Relaxed structures from a DFT study of atomic N adsorbed on hydroxylated α-Al2O3(0001), with 15.3 bridging OH per nm²

They can include metastable forms and reference structures, such as a clean host or a free molecule. Learned potentials proposed many of the starting structures, and made any amorphous part.

A slab (Al49H21NO84, net moment 3 μB), relaxed in r2SCAN+rVV10 with the first 35 atoms held:
155
Lattice="12.5758 0 0 -6.2879 10.891 0 0 0 24" pbc="T T F"
Al 0.001 0 5
Al 8.085 1.556 5
Al 3.594 3.112 5
Al -0.897 4.668 5
Al 7.187 6.224 5
Al 2.696 7.78 5
Al -1.796 9.335 5
O 11.002 0.59 5.137
O 1.299 1.069 5.137
O 3.871 1.453 5.137
O 6.511 2.146 5.137
O 9.383 2.625 5.137
O -0.621 3.009 5.137
O 2.019 3.702 5.137
O 4.892 4.181 5.137
O 7.464 4.565 5.137
O -2.472 5.258 5.137
O 0.401 5.737 5.137
O 2.972 6.121 5.137
O 5.612 6.814 5.137
O -4.091 7.293 5.137
O -1.519 7.677 5.137
O 1.121 8.369 5.137
O 3.994 8.848 5.137
O 6.565 9.233 5.137
O -3.37 9.925 5.137
O -0.498 10.404 5.137
O 2.074 10.789 5.137
Al 5.391 1.038 6.002
Al 0.899 2.594 6.002
Al 8.984 4.149 6.002
Al 4.492 5.705 6.002
Al 0.001 7.261 6.002
Al -4.49 8.817 6.002
Al 3.594 10.373 6.002
Al 2.696 0.519 6.281
Al 10.78 2.075 6.281
Al 6.289 3.631 6.281
Al 1.797 5.187 6.281
Al -2.694 6.742 6.281
Al 5.39 8.299 6.281
Al 0.899 9.854 6.281
O 4.275 0.066 7.281
O 6.789 0.559 7.278
O 9.598 0.933 7.279
O -0.216 1.621 7.28
O 2.297 2.115 7.278
O 5.107 2.489 7.279
O 7.868 3.177 7.281
O 10.382 3.671 7.278
O 0.615 4.045 7.279
O 3.377 4.733 7.281
O 5.891 5.227 7.278
O 8.7 5.601 7.279
O -1.114 6.289 7.281
O 1.399 6.783 7.278
O 4.208 7.156 7.279
O 6.97 7.845 7.281
O -3.092 8.338 7.278
O -0.283 8.712 7.279
O 2.479 9.4 7.28
O 4.992 9.894 7.278
O -4.775 10.268 7.279
Al -1.795 9.334 8.15
Al 8.086 1.554 8.151
Al 3.595 3.111 8.151
Al -0.897 4.666 8.151
Al 7.188 6.222 8.151
Al 2.696 7.778 8.151
Al -6.287 10.89 8.151
Al 5.388 1.038 8.611
Al 0.896 2.595 8.611
Al 8.98 4.15 8.611
Al 4.489 5.706 8.612
Al -0.002 7.261 8.611
Al -4.494 8.818 8.611
Al 3.591 10.373 8.612
O 8.36 0.121 9.464
O 11.186 0.478 9.468
O 1.112 0.965 9.465
O 3.868 1.677 9.463
O 6.694 2.034 9.468
O 9.196 2.52 9.466
O -0.623 3.233 9.463
O 2.203 3.59 9.468
O 4.705 4.076 9.466
O 7.462 4.789 9.463
O -2.289 5.145 9.468
O 0.214 5.632 9.466
O 2.97 6.344 9.464
O 5.796 6.701 9.468
O 8.298 7.188 9.466
O -1.521 7.9 9.463
O 1.305 8.257 9.468
O 3.807 8.744 9.466
O 6.563 9.456 9.463
O -3.187 9.813 9.468
O -0.684 10.299 9.465
Al 2.695 0.519 10.384
Al 10.781 2.073 10.387
Al 6.289 3.629 10.387
Al 1.798 5.185 10.387
Al -2.694 6.74 10.386
Al 5.391 8.297 10.387
Al 0.9 9.853 10.387
Al 12.554 0.02 10.722
Al 8.063 1.576 10.723
Al 3.571 3.132 10.723
Al -0.92 4.688 10.722
Al 7.164 6.244 10.723
Al 2.673 7.8 10.723
Al -1.817 9.353 10.719
O 6.937 0.444 11.61
H 4.827 0.604 11.647
O 9.604 1.099 11.567
O -0.423 1.542 11.628
O 2.446 1.999 11.609
H 0.33 2.157 11.649
O 5.112 2.655 11.568
O 7.662 3.098 11.628
O -2.045 3.555 11.609
H 8.415 3.712 11.65
O 0.621 4.211 11.568
O 3.17 4.653 11.628
O 6.039 5.111 11.61
H 3.923 5.268 11.65
O 8.706 5.768 11.568
O -1.321 6.209 11.628
O 1.548 6.667 11.61
H -0.568 6.824 11.649
O 4.214 7.323 11.568
O 6.763 7.765 11.628
O -2.941 8.223 11.611
O -0.277 8.879 11.568
O 2.272 9.321 11.628
O 5.142 9.778 11.61
H 3.025 9.936 11.65
O -4.768 10.435 11.567
O -2.214 10.88 11.62
H 7.516 8.38 11.652
H 7.332 0.158 12.437
H 2.836 1.715 12.44
H -1.651 3.27 12.437
H 6.435 4.826 12.437
H 1.942 6.382 12.437
H -2.543 7.932 12.434
H 5.537 9.494 12.437
H 9.773 1.355 12.473
H 5.28 2.913 12.473
H 0.789 4.468 12.473
H 8.873 6.027 12.473
H 4.383 7.58 12.473
H -0.111 9.135 12.475
H -4.605 10.694 12.474
N -2.884 9.968 14.237

A slab (Al49H21NO84, net moment 3 μB), relaxed in r2SCAN+rVV10 with the first 35 atoms held:
155
Lattice="12.5758 0 0 -6.2879 10.891 0 0 0 24" pbc="T T F"
Al 0.001 0 5
Al 8.085 1.556 5
Al 3.594 3.112 5
Al -0.897 4.668 5
Al 7.187 6.224 5
Al 2.696 7.78 5
Al -1.796 9.335 5
O 11.002 0.59 5.137
O 1.299 1.069 5.137
O 3.871 1.453 5.137
O 6.511 2.146 5.137
O 9.383 2.625 5.137
O -0.621 3.009 5.137
O 2.019 3.702 5.137
O 4.892 4.181 5.137
O 7.464 4.565 5.137
O -2.472 5.258 5.137
O 0.401 5.737 5.137
O 2.972 6.121 5.137
O 5.612 6.814 5.137
O -4.091 7.293 5.137
O -1.519 7.677 5.137
O 1.121 8.369 5.137
O 3.994 8.848 5.137
O 6.565 9.233 5.137
O -3.37 9.925 5.137
O -0.498 10.404 5.137
O 2.074 10.789 5.137
Al 5.391 1.038 6.002
Al 0.899 2.594 6.002
Al 8.984 4.149 6.002
Al 4.492 5.705 6.002
Al 0.001 7.261 6.002
Al -4.49 8.817 6.002
Al 3.594 10.373 6.002
Al 2.696 0.519 6.281
Al 10.78 2.075 6.281
Al 6.289 3.631 6.281
Al 1.797 5.187 6.281
Al -2.694 6.743 6.281
Al 5.39 8.298 6.281
Al 0.899 9.854 6.281
O 4.275 0.066 7.281
O 6.789 0.559 7.278
O 9.598 0.933 7.279
O -0.216 1.621 7.28
O 2.297 2.115 7.278
O 5.107 2.489 7.279
O 7.868 3.177 7.281
O 10.382 3.671 7.278
O 0.615 4.045 7.279
O 3.377 4.733 7.281
O 5.89 5.227 7.278
O 8.699 5.601 7.279
O -1.114 6.289 7.281
O 1.399 6.783 7.278
O 4.208 7.156 7.279
O 6.97 7.845 7.281
O -3.092 8.338 7.278
O -0.283 8.712 7.279
O 2.479 9.401 7.28
O 4.992 9.894 7.278
O -4.775 10.268 7.279
Al 8.086 1.555 8.151
Al 3.595 3.11 8.151
Al -0.897 4.666 8.151
Al 7.188 6.222 8.151
Al 2.696 7.778 8.151
Al -1.795 9.334 8.151
Al -6.287 10.89 8.15
Al 5.387 1.038 8.612
Al 0.896 2.594 8.611
Al 8.98 4.151 8.611
Al 4.489 5.706 8.612
Al -0.002 7.262 8.612
Al -4.494 8.817 8.611
Al 3.59 10.373 8.611
O 8.36 0.121 9.464
O 11.185 0.478 9.467
O 1.112 0.965 9.466
O 3.869 1.677 9.463
O 6.694 2.034 9.468
O 9.196 2.521 9.466
O -0.623 3.233 9.463
O 2.203 3.59 9.468
O 4.705 4.076 9.466
O 7.461 4.789 9.463
O -2.289 5.146 9.468
O 0.214 5.632 9.466
O 2.97 6.344 9.464
O 5.796 6.701 9.468
O 8.298 7.188 9.466
O -1.521 7.9 9.463
O 1.305 8.257 9.468
O 3.807 8.744 9.466
O 6.564 9.456 9.464
O -3.187 9.813 9.468
O -0.684 10.3 9.466
Al 2.697 0.517 10.386
Al 10.779 2.074 10.385
Al 6.289 3.63 10.387
Al 1.798 5.186 10.387
Al -2.694 6.741 10.387
Al 5.391 8.297 10.387
Al 0.9 9.853 10.387
Al 12.555 0.019 10.72
Al 8.062 1.576 10.722
Al 3.572 3.133 10.722
Al -0.921 4.688 10.722
Al 7.164 6.244 10.723
Al 2.673 7.8 10.723
Al -1.819 9.355 10.723
O 6.938 0.444 11.61
H 4.822 0.601 11.649
O 9.604 1.1 11.568
O -0.421 1.543 11.622
O 2.449 1.999 11.611
H 0.331 2.16 11.637
O 5.113 2.655 11.568
O 7.662 3.098 11.628
O -2.043 3.555 11.611
H 8.415 3.713 11.649
O 0.621 4.211 11.567
O 3.17 4.654 11.628
O 6.04 5.111 11.61
O 8.706 5.766 11.567
O -1.321 6.209 11.628
O 1.548 6.667 11.61
H -0.568 6.824 11.65
O 4.214 7.323 11.568
O 6.763 7.765 11.628
O -2.944 8.223 11.609
O -0.277 8.879 11.568
O 2.272 9.321 11.629
O 5.142 9.779 11.61
O -4.769 10.436 11.569
O -2.219 10.877 11.628
H 3.923 5.269 11.65
H 7.517 8.38 11.65
H 3.025 9.936 11.65
H 7.333 0.158 12.437
H 2.847 1.712 12.436
H -1.646 3.271 12.438
H 6.434 4.826 12.437
H 1.941 6.381 12.437
H -2.55 7.938 12.437
H 5.538 9.494 12.437
H 9.77 1.362 12.473
H 5.28 2.913 12.473
H 0.789 4.468 12.474
H 8.875 6.022 12.473
H 4.382 7.581 12.474
H -0.109 9.135 12.473
H -4.604 10.7 12.474
N 0.758 2.386 14.205

A slab (Al49H21NO84, net moment 3 μB), relaxed in r2SCAN+rVV10 with the first 35 atoms held:
155
Lattice="12.5758 0 0 -6.2879 10.891 0 0 0 24" pbc="T T F"
Al 0.001 0 5
Al 8.085 1.556 5
Al 3.594 3.112 5
Al -0.897 4.668 5
Al 7.187 6.224 5
Al 2.696 7.78 5
Al -1.796 9.335 5
O 11.002 0.59 5.137
O 1.299 1.069 5.137
O 3.871 1.453 5.137
O 6.511 2.146 5.137
O 9.383 2.625 5.137
O -0.621 3.009 5.137
O 2.019 3.702 5.137
O 4.892 4.181 5.137
O 7.464 4.565 5.137
O -2.472 5.258 5.137
O 0.401 5.737 5.137
O 2.972 6.121 5.137
O 5.612 6.814 5.137
O -4.091 7.293 5.137
O -1.519 7.677 5.137
O 1.121 8.369 5.137
O 3.994 8.848 5.137
O 6.565 9.233 5.137
O -3.37 9.925 5.137
O -0.498 10.404 5.137
O 2.074 10.789 5.137
Al 5.391 1.038 6.002
Al 0.899 2.594 6.002
Al 8.984 4.149 6.002
Al 4.492 5.705 6.002
Al 0.001 7.261 6.002
Al -4.49 8.817 6.002
Al 3.594 10.373 6.002
Al 2.696 0.519 6.281
Al 10.78 2.075 6.281
Al 6.289 3.631 6.281
Al 1.797 5.187 6.281
Al -2.694 6.743 6.281
Al 5.39 8.299 6.281
Al 0.899 9.854 6.281
O 4.275 0.066 7.281
O 6.789 0.559 7.278
O 9.598 0.933 7.279
O -0.216 1.621 7.281
O 2.297 2.115 7.278
O 5.107 2.489 7.279
O 7.868 3.177 7.281
O 10.382 3.671 7.278
O 0.615 4.045 7.279
O 3.377 4.733 7.281
O 5.891 5.227 7.278
O 8.7 5.601 7.279
O -1.114 6.289 7.281
O 1.399 6.783 7.278
O 4.208 7.156 7.279
O 6.97 7.845 7.28
O -3.092 8.338 7.278
O -0.283 8.712 7.279
O 2.479 9.401 7.28
O 4.992 9.894 7.278
O -4.775 10.268 7.279
Al 8.086 1.555 8.151
Al 3.595 3.11 8.151
Al -0.897 4.666 8.151
Al 7.188 6.222 8.15
Al 2.696 7.778 8.151
Al -1.795 9.334 8.151
Al -6.286 10.89 8.151
Al 5.387 1.038 8.611
Al 0.896 2.594 8.612
Al 8.98 4.15 8.611
Al 4.489 5.706 8.611
Al -0.002 7.262 8.612
Al -4.494 8.818 8.611
Al 3.591 10.374 8.611
O 8.36 0.121 9.463
O 11.186 0.478 9.468
O 1.112 0.964 9.466
O 3.869 1.677 9.463
O 6.694 2.034 9.468
O 9.197 2.52 9.466
O -0.623 3.233 9.463
O 2.203 3.59 9.468
O 4.705 4.076 9.466
O 7.462 4.788 9.463
O -2.289 5.146 9.468
O 0.214 5.632 9.466
O 2.97 6.344 9.464
O 5.796 6.701 9.467
O 8.299 7.188 9.466
O -1.521 7.9 9.463
O 1.305 8.257 9.468
O 3.807 8.744 9.466
O 6.563 9.456 9.463
O -3.187 9.813 9.468
O -0.684 10.3 9.466
Al 2.696 0.518 10.387
Al 10.781 2.074 10.387
Al 6.289 3.629 10.387
Al 1.798 5.185 10.387
Al -2.693 6.741 10.386
Al 5.389 8.297 10.385
Al 0.9 9.853 10.387
Al 12.554 0.021 10.722
Al 8.063 1.576 10.723
Al 3.571 3.132 10.723
Al -0.92 4.688 10.723
Al 7.165 6.242 10.72
Al 2.673 7.8 10.722
Al -1.818 9.356 10.722
O 6.938 0.443 11.61
O 9.604 1.099 11.567
O -0.423 1.542 11.628
O 2.446 1.999 11.61
H 0.33 2.157 11.65
O 5.112 2.655 11.568
O 7.662 3.098 11.628
O -2.045 3.555 11.609
O 0.621 4.211 11.567
O 3.17 4.654 11.628
O 6.04 5.112 11.61
H 3.923 5.268 11.65
O 8.705 5.769 11.569
O -1.321 6.209 11.628
O 1.548 6.667 11.61
H -0.567 6.824 11.649
O 4.215 7.323 11.568
O 6.766 7.767 11.622
O -2.941 8.223 11.61
H 7.518 8.383 11.636
O -0.277 8.879 11.567
O 2.272 9.321 11.628
O 5.143 9.778 11.611
H 3.025 9.936 11.65
O -4.768 10.435 11.567
O -2.22 10.877 11.628
H 4.821 0.601 11.65
H 8.415 3.712 11.65
H 7.332 0.159 12.437
H 2.84 1.714 12.437
H -1.652 3.271 12.437
H 6.436 4.826 12.437
H 1.943 6.382 12.437
H -2.543 7.936 12.436
H 5.541 9.494 12.438
H 9.773 1.355 12.473
H 5.28 2.913 12.474
H 0.789 4.468 12.473
H 8.87 6.033 12.474
H 4.381 7.585 12.473
H -0.11 9.136 12.473
H -4.6 10.691 12.474
N -4.646 8.582 14.21

A slab (Al49H21NO84, net moment 1 μB), relaxed in r2SCAN+rVV10 with the first 35 atoms held:
155
Lattice="12.5758 0 0 -6.2879 10.891 0 0 0 24" pbc="T T F"
Al 0.001 0 5
Al 8.085 1.556 5
Al 3.594 3.112 5
Al -0.897 4.668 5
Al 7.187 6.224 5
Al 2.696 7.78 5
Al -1.796 9.335 5
O 11.002 0.59 5.137
O 1.299 1.069 5.137
O 3.871 1.453 5.137
O 6.511 2.146 5.137
O 9.383 2.625 5.137
O -0.621 3.009 5.137
O 2.019 3.702 5.137
O 4.892 4.181 5.137
O 7.464 4.565 5.137
O -2.472 5.258 5.137
O 0.401 5.737 5.137
O 2.972 6.121 5.137
O 5.612 6.814 5.137
O -4.091 7.293 5.137
O -1.519 7.677 5.137
O 1.121 8.369 5.137
O 3.994 8.848 5.137
O 6.565 9.233 5.137
O -3.37 9.925 5.137
O -0.498 10.404 5.137
O 2.074 10.789 5.137
Al 5.391 1.038 6.002
Al 0.899 2.594 6.002
Al 8.984 4.149 6.002
Al 4.492 5.705 6.002
Al 0.001 7.261 6.002
Al -4.49 8.817 6.002
Al 3.594 10.373 6.002
Al 2.693 0.52 6.278
Al 10.78 2.075 6.281
Al 6.289 3.632 6.283
Al 1.798 5.187 6.281
Al -2.695 6.74 6.28
Al 5.391 8.299 6.283
Al 0.902 9.854 6.28
O 4.279 0.066 7.277
O 6.788 0.556 7.284
O 9.596 0.931 7.281
O -0.221 1.623 7.274
O 2.299 2.117 7.275
O 5.107 2.488 7.28
O 7.869 3.176 7.281
O 10.381 3.671 7.277
O 0.613 4.047 7.278
O 3.378 4.734 7.28
O 5.891 5.226 7.28
O 8.7 5.6 7.279
O -1.113 6.289 7.28
O 1.4 6.784 7.28
O 4.209 7.156 7.28
O 6.973 7.843 7.281
O -3.091 8.338 7.276
O -0.281 8.715 7.281
O 2.478 9.4 7.283
O 4.99 9.893 7.278
O -4.773 10.268 7.282
Al -1.795 9.335 8.128
Al 12.566 0 8.16
Al 8.089 1.554 8.155
Al 3.594 3.115 8.154
Al -0.902 4.667 8.153
Al 7.189 6.221 8.155
Al 2.701 7.778 8.155
Al 5.395 1.042 8.607
Al 0.888 2.608 8.601
Al 8.98 4.145 8.614
Al 4.492 5.704 8.617
Al 0.007 7.253 8.61
Al -4.495 8.816 8.614
Al 3.593 10.373 8.62
O 1.091 0.973 9.432
O 8.355 0.118 9.472
O 11.189 0.466 9.476
O 3.872 1.66 9.46
O 6.697 2.034 9.467
O 9.2 2.514 9.467
O -0.625 3.233 9.46
O 2.208 3.586 9.462
O 4.707 4.068 9.469
O 7.464 4.788 9.467
O -2.289 5.141 9.468
O 0.216 5.627 9.466
O 2.972 6.344 9.466
O 5.799 6.702 9.47
O 8.305 7.187 9.467
O -1.522 7.888 9.453
O 1.302 8.258 9.473
O 3.808 8.743 9.472
O 6.568 9.454 9.462
O -3.159 9.825 9.457
O -0.693 10.305 9.493
Al 2.638 0.544 10.301
Al 10.791 2.057 10.391
Al 6.293 3.631 10.398
Al 1.803 5.181 10.391
Al -2.696 6.722 10.397
Al 5.397 8.302 10.397
Al 0.909 9.849 10.401
Al 8.067 1.578 10.725
Al 3.579 3.127 10.738
Al -0.917 4.678 10.725
Al 7.165 6.246 10.729
Al 2.678 7.799 10.73
Al -1.804 9.293 10.672
Al 0.025 0.007 10.764
O -4.684 10.459 11.524
O 6.907 0.455 11.607
O 9.6 1.088 11.572
O -0.414 1.541 11.62
O 2.453 1.982 11.561
O 5.125 2.648 11.557
O 7.666 3.096 11.63
O -2.044 3.546 11.607
O 0.626 4.207 11.565
O 3.171 4.651 11.628
O 6.036 5.114 11.606
O 8.707 5.769 11.573
O -1.324 6.201 11.625
O 1.546 6.668 11.608
O 4.218 7.329 11.574
O 6.773 7.769 11.626
O -2.944 8.239 11.589
H 7.516 8.396 11.643
O -0.285 8.885 11.573
O 2.269 9.324 11.631
O 5.173 9.777 11.63
O 4.187 0.022 11.675
H 5.025 0.556 11.673
H 0.339 2.155 11.652
H 8.421 3.707 11.658
H 3.926 5.263 11.658
H -0.568 6.811 11.66
H 3.015 9.946 11.663
H 2.671 1.662 12.445
H -1.664 3.268 12.444
H 1.92 6.39 12.447
H -4.127 10.518 12.38
H 7.236 0.203 12.473
H 9.774 1.329 12.481
H 5.278 2.792 12.491
H 0.801 4.438 12.477
H 6.388 4.832 12.453
H 8.88 6.007 12.483
H 4.385 7.583 12.482
H -2.633 8.029 12.472
H -0.162 9.117 12.494
H 5.564 9.497 12.461
N -2.597 10.859 13.068

A slab (Al49H21NO84, net moment 1 μB), relaxed in r2SCAN+rVV10 with the first 35 atoms held:
155
Lattice="12.5758 0 0 -6.2879 10.891 0 0 0 24" pbc="T T F"
Al 0.001 0 5
Al 8.085 1.556 5
Al 3.594 3.112 5
Al -0.897 4.668 5
Al 7.187 6.224 5
Al 2.696 7.78 5
Al -1.796 9.335 5
O 11.002 0.59 5.137
O 1.299 1.069 5.137
O 3.871 1.453 5.137
O 6.511 2.146 5.137
O 9.383 2.625 5.137
O -0.621 3.009 5.137
O 2.019 3.702 5.137
O 4.892 4.181 5.137
O 7.464 4.565 5.137
O -2.472 5.258 5.137
O 0.401 5.737 5.137
O 2.972 6.121 5.137
O 5.612 6.814 5.137
O -4.091 7.293 5.137
O -1.519 7.677 5.137
O 1.121 8.369 5.137
O 3.994 8.848 5.137
O 6.565 9.233 5.137
O -3.37 9.925 5.137
O -0.498 10.404 5.137
O 2.074 10.789 5.137
Al 5.391 1.038 6.002
Al 0.899 2.594 6.002
Al 8.984 4.149 6.002
Al 4.492 5.705 6.002
Al 0.001 7.261 6.002
Al -4.49 8.817 6.002
Al 3.594 10.373 6.002
Al 2.696 0.52 6.28
Al 10.78 2.075 6.28
Al 6.289 3.631 6.28
Al 1.797 5.187 6.281
Al -2.694 6.742 6.28
Al 5.39 8.298 6.281
Al 0.899 9.854 6.28
O 4.275 0.066 7.28
O 6.789 0.559 7.277
O 9.597 0.932 7.277
O -0.214 1.62 7.282
O 2.297 2.114 7.281
O 5.107 2.489 7.277
O 7.868 3.177 7.279
O 10.382 3.671 7.277
O 0.615 4.045 7.277
O 3.377 4.734 7.28
O 5.89 5.227 7.277
O 8.698 5.601 7.277
O -1.114 6.29 7.28
O 1.399 6.783 7.278
O 4.208 7.157 7.279
O 6.969 7.846 7.28
O -3.093 8.339 7.278
O -0.283 8.713 7.278
O 2.48 9.4 7.281
O 4.992 9.893 7.277
O -4.775 10.268 7.279
Al 7.186 6.223 8.15
Al -1.795 9.334 8.147
Al 6.289 10.887 8.146
Al 8.087 1.555 8.15
Al 3.595 3.114 8.151
Al -0.896 4.667 8.15
Al 2.698 7.777 8.154
Al 5.392 1.039 8.607
Al 0.897 2.593 8.615
Al 8.979 4.151 8.609
Al 4.49 5.707 8.614
Al -0.001 7.263 8.611
Al -4.498 8.817 8.614
Al 3.588 10.37 8.611
O 8.358 0.12 9.461
O 11.179 0.482 9.458
O 1.113 0.952 9.473
O 3.874 1.682 9.457
O 6.695 2.031 9.466
O 9.195 2.521 9.463
O -0.623 3.237 9.459
O 2.204 3.594 9.465
O 4.705 4.076 9.466
O 7.459 4.784 9.46
O -2.289 5.147 9.464
O 0.213 5.635 9.466
O 2.972 6.346 9.466
O 5.795 6.7 9.469
O 8.296 7.186 9.462
O -1.524 7.903 9.462
O 1.306 8.258 9.467
O 3.812 8.746 9.474
O 6.561 9.455 9.469
O -3.193 9.818 9.472
O -0.685 10.299 9.463
Al 2.718 0.539 10.37
Al 10.777 2.085 10.383
Al 6.288 3.621 10.388
Al 1.796 5.189 10.39
Al -2.7 6.741 10.381
Al 5.399 8.294 10.409
Al 0.901 9.852 10.386
Al 12.515 0.026 10.709
Al 8.064 1.572 10.723
Al 3.572 3.14 10.728
Al -0.923 4.695 10.723
Al 7.159 6.226 10.718
Al 2.678 7.802 10.726
Al -1.815 9.354 10.714
O 6.936 0.441 11.609
O 9.608 1.096 11.559
O -0.434 1.55 11.607
O 2.426 2.005 11.57
H 0.331 2.149 11.639
O 5.11 2.644 11.565
O 7.661 3.092 11.627
O -2.05 3.562 11.607
H 8.414 3.706 11.65
O 0.616 4.221 11.569
O 3.168 4.656 11.632
O 6.033 5.097 11.603
O 8.706 5.765 11.56
O -1.329 6.22 11.623
O 1.548 6.672 11.608
H -0.577 6.836 11.646
O 4.214 7.325 11.58
O 6.763 7.734 11.631
O -2.962 8.238 11.603
O -0.28 8.877 11.565
O 2.271 9.323 11.628
O 5.168 9.772 11.633
O -4.784 10.483 11.588
O -2.226 10.875 11.616
H 4.805 0.61 11.668
H 3.918 5.274 11.661
H 7.546 8.298 11.701
H 3.021 9.941 11.656
H 7.328 0.158 12.438
H -1.658 3.27 12.433
H 6.41 4.827 12.443
H 1.935 6.391 12.441
H -2.586 7.944 12.436
H 9.793 1.323 12.469
H 2.659 1.731 12.459
H 5.28 2.887 12.475
H 0.781 4.471 12.477
H 8.875 5.995 12.473
H 4.381 7.619 12.476
H -0.106 9.123 12.473
H 5.608 9.572 12.469
N -4.743 10.354 12.934
H -3.729 10.366 13.122

A slab (Al49H21NO84, net moment 3 μB), relaxed in r2SCAN+rVV10 with the first 35 atoms held:
155
Lattice="12.5758 0 0 -6.2879 10.891 0 0 0 24" pbc="T T F"
Al 0.001 0 5
Al 8.085 1.556 5
Al 3.594 3.112 5
Al -0.897 4.668 5
Al 7.187 6.224 5
Al 2.696 7.78 5
Al -1.796 9.335 5
O 11.002 0.59 5.137
O 1.299 1.069 5.137
O 3.871 1.453 5.137
O 6.511 2.146 5.137
O 9.383 2.625 5.137
O -0.621 3.009 5.137
O 2.019 3.702 5.137
O 4.892 4.181 5.137
O 7.464 4.565 5.137
O -2.472 5.258 5.137
O 0.401 5.737 5.137
O 2.972 6.121 5.137
O 5.612 6.814 5.137
O -4.091 7.293 5.137
O -1.519 7.677 5.137
O 1.121 8.369 5.137
O 3.994 8.848 5.137
O 6.565 9.233 5.137
O -3.37 9.925 5.137
O -0.498 10.404 5.137
O 2.074 10.789 5.137
Al 5.391 1.038 6.002
Al 0.899 2.594 6.002
Al 8.984 4.149 6.002
Al 4.492 5.705 6.002
Al 0.001 7.261 6.002
Al -4.49 8.817 6.002
Al 3.594 10.373 6.002
Al 2.696 0.519 6.281
Al 10.78 2.075 6.281
Al 6.289 3.631 6.281
Al 1.797 5.187 6.281
Al -2.694 6.743 6.281
Al 5.39 8.299 6.281
Al 0.899 9.854 6.281
O 4.275 0.066 7.281
O 6.789 0.559 7.278
O 9.598 0.933 7.279
O -0.216 1.621 7.281
O 2.297 2.115 7.278
O 5.106 2.489 7.279
O 7.869 3.177 7.281
O 10.382 3.671 7.278
O 0.615 4.045 7.279
O 3.377 4.733 7.281
O 5.89 5.227 7.278
O 8.7 5.601 7.279
O -1.114 6.289 7.281
O 1.399 6.783 7.279
O 4.208 7.157 7.279
O 6.97 7.845 7.281
O -3.092 8.338 7.278
O -0.283 8.712 7.279
O 2.479 9.401 7.281
O 4.992 9.894 7.278
O -4.775 10.268 7.279
Al 8.086 1.555 8.151
Al 3.595 3.11 8.152
Al -0.897 4.666 8.151
Al 7.188 6.222 8.15
Al 2.696 7.778 8.151
Al -1.795 9.334 8.151
Al -6.287 10.89 8.151
Al 5.387 1.038 8.612
Al 0.896 2.594 8.612
Al 8.98 4.15 8.611
Al 4.489 5.706 8.612
Al -0.002 7.262 8.612
Al -4.494 8.818 8.611
Al 3.59 10.374 8.611
O 8.36 0.121 9.464
O 11.185 0.478 9.469
O 1.112 0.964 9.467
O 3.869 1.677 9.464
O 6.694 2.034 9.468
O 9.197 2.521 9.466
O -0.623 3.233 9.464
O 2.203 3.59 9.469
O 4.705 4.077 9.467
O 7.461 4.788 9.463
O -2.288 5.145 9.467
O 0.214 5.632 9.467
O 2.97 6.345 9.464
O 5.796 6.702 9.468
O 8.298 7.188 9.466
O -1.521 7.9 9.464
O 1.304 8.257 9.468
O 3.806 8.744 9.466
O 6.563 9.456 9.463
O -3.187 9.813 9.468
O -0.685 10.3 9.467
Al 2.696 0.518 10.387
Al 10.78 2.074 10.387
Al 6.289 3.629 10.388
Al 1.798 5.185 10.388
Al -2.693 6.741 10.386
Al 5.389 8.298 10.384
Al 0.899 9.853 10.387
Al 12.554 0.021 10.723
Al 8.062 1.577 10.723
Al 3.571 3.132 10.723
Al -0.92 4.689 10.723
Al 7.165 6.242 10.721
Al 2.672 7.8 10.723
Al -1.819 9.355 10.723
O 6.938 0.443 11.61
O 9.603 1.1 11.569
O -0.423 1.542 11.629
O 2.446 1.999 11.61
O 5.113 2.655 11.568
O 7.661 3.098 11.628
O -2.044 3.555 11.61
H 8.414 3.713 11.649
O 0.621 4.212 11.568
O 3.17 4.653 11.629
O 6.041 5.113 11.612
O 8.707 5.764 11.564
O -1.322 6.209 11.628
O 1.549 6.667 11.611
O 4.215 7.324 11.567
O 6.766 7.768 11.623
O -2.945 8.223 11.608
H 7.519 8.383 11.641
O -0.278 8.879 11.568
O 2.272 9.321 11.629
O 5.141 9.778 11.61
H 3.024 9.937 11.65
O -4.769 10.433 11.568
O -2.22 10.876 11.629
H 4.821 0.6 11.651
H 0.33 2.156 11.65
H 3.924 5.268 11.65
H -0.571 6.826 11.651
H 7.334 0.158 12.437
H 2.841 1.714 12.438
H -1.648 3.272 12.437
H 6.437 4.828 12.438
H 1.945 6.382 12.438
H -2.56 7.937 12.44
H 5.536 9.494 12.437
H 9.77 1.362 12.473
H 5.282 2.912 12.474
H 0.788 4.471 12.474
H 8.88 6.011 12.473
H 4.381 7.583 12.473
H -0.112 9.136 12.474
H -4.6 10.689 12.474
N 7.931 7.459 14.253
